Relaxed structures: R-3m RbTmO2(0001) on I-42d CuInSe2(101)

8 cells of RbTmO2(0001) on 2 of CuInSe2(101), with [1-100] along [010]; the film is strained by −1.8% and −4.7% in the plane and +1.8% along its normal. The learned potential PET-MAD placed the film on the substrate, for up to three pairs of terminations. DFT then relaxed up to 6 Å on each side of the interface, with the rest of the substrate held and the rest of the film rigid, and the same atoms of each slab alone.

The interface (20 Cu, 20 In, 48 O, 24 Rb, 40 Se and 24 Tm atoms), relaxed in r2SCAN+rVV10:
176
Lattice="5.7861 0 0 0 12.9748 0 0 0 60.48" pbc="T T F"
Se 1.609 2.059 6.961
Se 4.502 8.546 6.961
Cu 0.001 0.68 7.734
Cu 2.894 7.167 7.734
Cu 0.295 3.376 8.329
Cu 3.188 9.863 8.329
Se 1.304 5.729 8.508
Se 4.197 12.217 8.508
In 2.775 1.387 9.152
In 5.669 7.874 9.152
Se 4.431 3.284 9.967
Se 1.538 9.772 9.967
In 2.871 5.309 10.556
In 5.764 11.796 10.556
Se 1.455 0.802 11.358
Se 4.348 7.289 11.358
Cu 0 2.654 11.85
Cu 2.893 9.141 11.85
Se 1.272 4.598 12.498
Se 4.165 11.085 12.498
Cu 2.893 0.055 13.145
Cu 0 6.542 13.145
Se 4.34 1.922 13.636
Se 1.446 8.409 13.636
In 2.893 3.944 14.44
In 0 10.431 14.44
Se 4.514 5.888 15.087
Se 1.621 12.376 15.087
In 0 1.345 15.735
In 2.893 7.833 15.735
Se 1.446 3.368 16.538
Se 4.34 9.855 16.538
Cu 0 5.234 17.029
Cu 2.893 11.721 17.029
Se 4.165 0.691 17.677
Se 1.272 7.178 17.677
Cu 2.893 2.635 18.324
Cu 0 9.123 18.324
Se 4.34 4.502 18.815
Se 1.446 10.989 18.815
In 0 0.037 19.619
In 2.893 6.524 19.619
Se 1.621 1.981 20.266
Se 4.514 8.469 20.266
In 0 3.926 20.913
In 2.893 10.413 20.913
Se 1.446 5.948 21.717
Se 4.34 12.435 21.717
Cu 2.893 1.327 22.208
Cu 0 7.814 22.208
Se 4.165 3.271 22.856
Se 1.272 9.759 22.856
Cu 2.893 5.216 23.503
Cu 0 11.703 23.503
Se 1.446 0.595 23.994
Se 4.34 7.082 23.994
In 0 2.617 24.798
In 2.893 9.104 24.798
Se 1.621 4.561 25.445
Se 4.514 11.049 25.445
In 2.893 0.018 26.092
In 0 6.506 26.092
Se 4.333 2.04 26.894
Se 1.439 8.527 26.887
Cu 2.898 3.918 27.428
Cu 0.023 10.423 27.384
Se 1.248 12.391 28.016
Se 4.185 5.858 28.056
Cu 2.869 7.808 28.701
Cu 5.622 1.259 28.81
Se 1.323 3.183 29.101
Se 4.32 9.674 29.083
In 0.105 5.382 30.018
In 2.793 11.592 29.973
In 3.484 2.741 30.395
Se 1.705 7.23 30.702
Se 4.519 0.46 30.786
In 5.59 9.051 31.371
Se 4.516 4.421 31.975
Se 1.409 11.103 32.04
Rb 1.788 1.354 34.099
Rb 1.781 4.931 34.118
Rb 4.302 11.512 34.12
Rb 2.124 8.345 34.153
O 2.999 0.029 36.149
O 2.933 3.289 36.081
O 2.952 6.562 36.106
O 0.151 1.663 36.161
O 0.153 4.928 36.189
O 0.169 8.178 36.154
O 3.029 9.829 36.167
O 0.082 11.426 36.229
Tm 3.986 4.923 37.149
Tm 3.993 1.688 37.172
Tm 4.012 8.167 37.203
Tm 1.088 0.051 37.29
Tm 1.085 3.296 37.289
Tm 1.091 6.553 37.297
Tm 1.098 9.806 37.254
Tm 3.977 11.415 37.366
O 4.925 3.309 38.403
O 2.088 4.922 38.447
O 4.933 6.537 38.414
O 2.092 8.181 38.448
O 4.95 0.095 38.467
O 2.089 1.679 38.451
O 4.965 9.767 38.464
O 2.056 11.413 38.497
Rb 3.052 0.061 40.541
Rb 0.159 1.683 40.541
Rb 3.052 3.305 40.541
Rb 0.159 4.927 40.541
Rb 3.052 6.549 40.541
Rb 0.159 8.171 40.541
Rb 3.052 9.793 40.541
Rb 0.159 11.414 40.541
O 1.111 0.063 42.66
O 4.004 1.685 42.66
O 1.111 3.306 42.66
O 4.004 4.928 42.66
O 1.111 6.55 42.66
O 4.004 8.172 42.66
O 1.111 9.794 42.66
O 4.004 11.416 42.66
Tm 4.981 0.062 43.829
Tm 2.087 1.684 43.829
Tm 4.981 3.306 43.829
Tm 2.087 4.928 43.829
Tm 4.981 6.55 43.829
Tm 2.087 8.171 43.829
Tm 4.981 9.793 43.829
Tm 2.087 11.415 43.829
O 3.063 0.062 44.999
O 0.17 1.684 44.999
O 3.063 3.306 44.999
O 0.17 4.928 44.999
O 3.063 6.55 44.999
O 0.17 8.171 44.999
O 3.063 9.793 44.999
O 0.17 11.415 44.999
Rb 1.123 0.061 47.116
Rb 4.016 1.683 47.116
Rb 1.123 3.305 47.116
Rb 4.016 4.927 47.116
Rb 1.123 6.549 47.116
Rb 4.016 8.171 47.116
Rb 1.123 9.793 47.116
Rb 4.016 11.414 47.116
O 5.031 0.062 49.224
O 2.07 1.684 49.177
O 5.031 3.305 49.224
O 2.07 4.928 49.177
O 5.031 6.549 49.224
O 2.07 8.171 49.177
O 5.031 9.793 49.224
O 2.07 11.415 49.177
Tm 3.089 0.061 50.355
Tm 3.089 3.305 50.355
Tm 3.089 6.548 50.355
Tm 3.089 9.792 50.355
Tm 0.177 1.684 50.505
Tm 0.177 4.927 50.505
Tm 0.177 8.171 50.505
Tm 0.177 11.415 50.505
O 1.23 0.062 51.648
O 4.009 1.684 51.562
O 1.23 3.305 51.648
O 4.009 4.927 51.562
O 1.23 6.549 51.648
O 4.009 8.171 51.562
O 1.23 9.793 51.648
O 4.009 11.415 51.562
Rb 2.265 1.683 53.515
Rb 2.265 4.927 53.515
Rb 2.265 8.171 53.515
Rb 2.265 11.414 53.515

The strained slab of R-3m RbTmO2(0001) alone (48 O, 24 Rb and 24 Tm atoms), relaxed in r2SCAN+rVV10:
96
Lattice="5.7861 0 0 0 12.9748 0 0 0 33.6" pbc="T T F"
Rb 1.904 4.929 7.24
Rb 1.89 8.373 7.25
Rb 1.889 1.483 7.251
Rb 4.215 11.426 7.251
O 2.936 3.285 9.036
O 2.936 6.573 9.036
O 3.004 0.025 9.101
O 0.15 1.667 9.122
O 0.159 4.929 9.133
O 0.15 8.191 9.122
O 3.004 9.835 9.099
O 0.067 11.418 9.174
Tm 3.995 1.689 10.182
Tm 3.994 4.93 10.152
Tm 3.995 8.17 10.18
Tm 1.077 0.051 10.27
Tm 1.077 3.304 10.299
Tm 1.077 6.556 10.299
Tm 1.077 9.809 10.268
Tm 3.967 11.416 10.383
O 4.948 0.089 11.437
O 2.087 1.672 11.414
O 4.922 3.316 11.375
O 2.091 4.929 11.411
O 4.922 6.543 11.374
O 2.087 8.187 11.413
O 4.948 9.77 11.436
O 2.047 11.417 11.467
Rb 3.046 0.063 13.53
Rb 0.153 1.685 13.53
Rb 3.046 3.307 13.53
Rb 0.153 4.929 13.53
Rb 3.046 6.551 13.53
Rb 0.153 8.172 13.53
Rb 3.046 9.794 13.53
Rb 0.153 11.416 13.53
O 1.106 0.064 15.648
O 3.999 1.686 15.648
O 1.106 3.308 15.648
O 3.999 4.93 15.648
O 1.106 6.552 15.648
O 3.999 8.174 15.648
O 1.106 9.795 15.648
O 3.999 11.417 15.648
Tm 4.975 0.064 16.817
Tm 2.082 1.686 16.817
Tm 4.975 3.307 16.817
Tm 2.082 4.929 16.817
Tm 4.975 6.551 16.817
Tm 2.082 8.173 16.817
Tm 4.975 9.795 16.817
Tm 2.082 11.417 16.817
O 3.058 0.064 17.988
O 0.165 1.686 17.988
O 3.058 3.308 17.988
O 0.165 4.929 17.988
O 3.058 6.551 17.988
O 0.165 8.173 17.988
O 3.058 9.795 17.988
O 0.165 11.417 17.988
Rb 1.117 0.063 20.105
Rb 4.011 1.685 20.105
Rb 1.117 3.307 20.105
Rb 4.011 4.929 20.105
Rb 1.117 6.551 20.105
Rb 4.011 8.172 20.105
Rb 1.117 9.794 20.105
Rb 4.011 11.416 20.105
O 5.025 0.063 22.212
O 2.064 1.686 22.166
O 5.025 3.307 22.212
O 2.064 4.929 22.166
O 5.025 6.551 22.212
O 2.064 8.173 22.166
O 5.025 9.794 22.212
O 2.064 11.417 22.166
Tm 3.083 0.063 23.344
Tm 3.083 3.306 23.344
Tm 3.083 6.55 23.344
Tm 3.083 9.794 23.344
Tm 0.171 1.685 23.494
Tm 0.171 4.929 23.494
Tm 0.171 8.173 23.494
Tm 0.171 11.416 23.494
O 1.224 0.063 24.637
O 4.004 1.685 24.551
O 1.224 3.307 24.637
O 4.004 4.929 24.551
O 1.224 6.551 24.637
O 4.004 8.173 24.551
O 1.224 9.794 24.637
O 4.004 11.416 24.551
Rb 2.26 1.685 26.504
Rb 2.26 4.929 26.504
Rb 2.26 8.172 26.504
Rb 2.26 11.416 26.504

The interface (20 Cu, 20 In, 48 O, 24 Rb, 40 Se and 24 Tm atoms), relaxed in r2SCAN+rVV10:
176
Lattice="5.7861 0 0 0 12.9748 0 0 0 60.48" pbc="T T F"
Se 1.385 5.8 6.64
Se 4.278 12.288 6.64
Se 4.601 3.359 7.808
Se 1.708 9.846 7.808
In 3.33 1.174 8.016
In 0.437 7.661 8.016
In 2.916 5.156 8.582
In 0.023 11.643 8.582
Se 1.32 0.78 9.543
Se 4.214 7.267 9.543
Cu 5.642 2.715 9.865
Cu 2.749 9.202 9.865
Se 1.292 4.567 10.577
Se 4.185 11.055 10.577
Cu 2.911 0.029 11.206
Cu 0.018 6.517 11.206
Se 4.328 1.921 11.734
Se 1.435 8.408 11.734
In 2.893 3.944 12.529
In 0 10.431 12.529
Se 4.514 5.888 13.176
Se 1.621 12.376 13.176
In 0 1.345 13.823
In 2.893 7.833 13.823
Se 1.446 3.368 14.627
Se 4.34 9.855 14.627
Cu 0 5.234 15.118
Cu 2.893 11.721 15.118
Se 4.165 0.691 15.765
Se 1.272 7.178 15.765
Cu 2.893 2.635 16.413
Cu 0 9.123 16.413
Se 4.34 4.502 16.904
Se 1.446 10.989 16.904
In 0 0.037 17.707
In 2.893 6.524 17.707
Se 1.621 1.981 18.355
Se 4.514 8.469 18.355
In 0 3.926 19.002
In 2.893 10.413 19.002
Se 1.446 5.948 19.806
Se 4.34 12.435 19.806
Cu 2.893 1.327 20.297
Cu 0 7.814 20.297
Se 4.165 3.271 20.944
Se 1.272 9.759 20.944
Cu 2.893 5.216 21.592
Cu 0 11.703 21.592
Se 1.446 0.595 22.083
Se 4.34 7.082 22.083
In 0 2.617 22.886
In 2.893 9.104 22.886
Se 1.621 4.561 23.534
Se 4.514 11.049 23.534
In 2.893 0.018 24.181
In 0 6.506 24.181
Se 4.34 2.041 24.985
Se 1.446 8.528 24.985
Cu 2.893 3.907 25.476
Cu 0 10.395 25.476
Se 4.165 5.851 26.123
Se 1.272 12.339 26.123
Cu 0.009 1.312 26.75
Cu 2.898 7.801 26.756
Se 1.46 3.169 27.265
Se 4.349 9.655 27.271
In 0.01 5.191 28.039
In 2.888 11.667 28.057
Se 4.482 0.705 28.692
Se 1.588 7.193 28.704
In 2.833 2.627 29.421
In 5.693 9.095 29.446
Se 4.287 4.717 30.173
Se 1.319 11.236 30.168
Cu 0.354 0.603 30.308
Cu 3.25 7.005 30.308
Cu 0.071 3.241 30.915
Cu 2.9 9.845 30.996
Se 1.72 1.896 31.666
Se 4.487 8.411 31.664
Rb 0.081 0.55 34.504
Rb 0.159 3.794 34.519
Rb 0.243 7.027 34.518
Rb 0.191 10.282 34.497
O 4.917 2.179 36.394
O 4.932 5.421 36.398
O 4.937 8.663 36.387
O 4.919 11.906 36.389
O 1.912 0.557 36.453
O 1.919 3.805 36.475
O 1.929 7.042 36.489
O 1.923 10.283 36.471
Tm 3.864 0.555 37.486
Tm 3.87 3.801 37.489
Tm 3.88 7.044 37.485
Tm 3.874 10.284 37.48
Tm 0.997 2.176 37.617
Tm 1.003 5.42 37.637
Tm 1.004 8.666 37.632
Tm 0.999 11.909 37.615
O 2.938 2.175 38.71
O 2.948 5.423 38.718
O 2.95 8.666 38.714
O 2.94 11.908 38.707
O 5.773 0.555 38.754
O 5.775 3.796 38.762
O 5.778 7.045 38.766
O 5.776 10.29 38.758
Rb 1.926 0.556 40.834
Rb 4.819 2.178 40.834
Rb 1.926 3.8 40.834
Rb 4.819 5.421 40.834
Rb 1.926 7.043 40.834
Rb 4.819 8.665 40.834
Rb 1.926 10.287 40.834
Rb 4.819 11.909 40.834
O 3.866 0.557 42.952
O 0.973 2.179 42.952
O 3.866 3.801 42.952
O 0.973 5.423 42.952
O 3.866 7.045 42.952
O 0.973 8.666 42.952
O 3.866 10.288 42.952
O 0.973 11.91 42.952
Tm 5.783 0.557 44.121
Tm 2.89 2.178 44.121
Tm 5.783 3.8 44.121
Tm 2.89 5.422 44.121
Tm 5.783 7.044 44.121
Tm 2.89 8.666 44.121
Tm 5.783 10.288 44.121
Tm 2.89 11.909 44.121
O 1.914 0.557 45.291
O 4.807 2.179 45.291
O 1.914 3.8 45.291
O 4.807 5.422 45.291
O 1.914 7.044 45.291
O 4.807 8.666 45.291
O 1.914 10.288 45.291
O 4.807 11.91 45.291
Rb 3.855 0.556 47.408
Rb 0.962 2.178 47.408
Rb 3.855 3.8 47.408
Rb 0.962 5.421 47.408
Rb 3.855 7.043 47.408
Rb 0.962 8.665 47.408
Rb 3.855 10.287 47.408
Rb 0.962 11.909 47.408
O 0.015 0.556 49.47
O 2.84 2.178 49.516
O 0.015 3.8 49.47
O 2.84 5.422 49.516
O 0.015 7.044 49.47
O 2.84 8.665 49.516
O 0.015 10.288 49.47
O 2.84 11.909 49.516
Tm 4.782 2.177 50.647
Tm 4.782 5.421 50.647
Tm 4.782 8.665 50.647
Tm 4.782 11.908 50.647
Tm 1.908 0.556 50.797
Tm 1.908 3.8 50.797
Tm 1.908 7.044 50.797
Tm 1.908 10.287 50.797
O 3.861 0.556 51.855
O 0.855 2.178 51.94
O 3.861 3.8 51.855
O 0.855 5.422 51.94
O 3.861 7.044 51.855
O 0.855 8.665 51.94
O 3.861 10.287 51.855
O 0.855 11.909 51.94
Rb 5.605 0.556 53.808
Rb 5.605 3.8 53.808
Rb 5.605 7.043 53.808
Rb 5.605 10.287 53.808
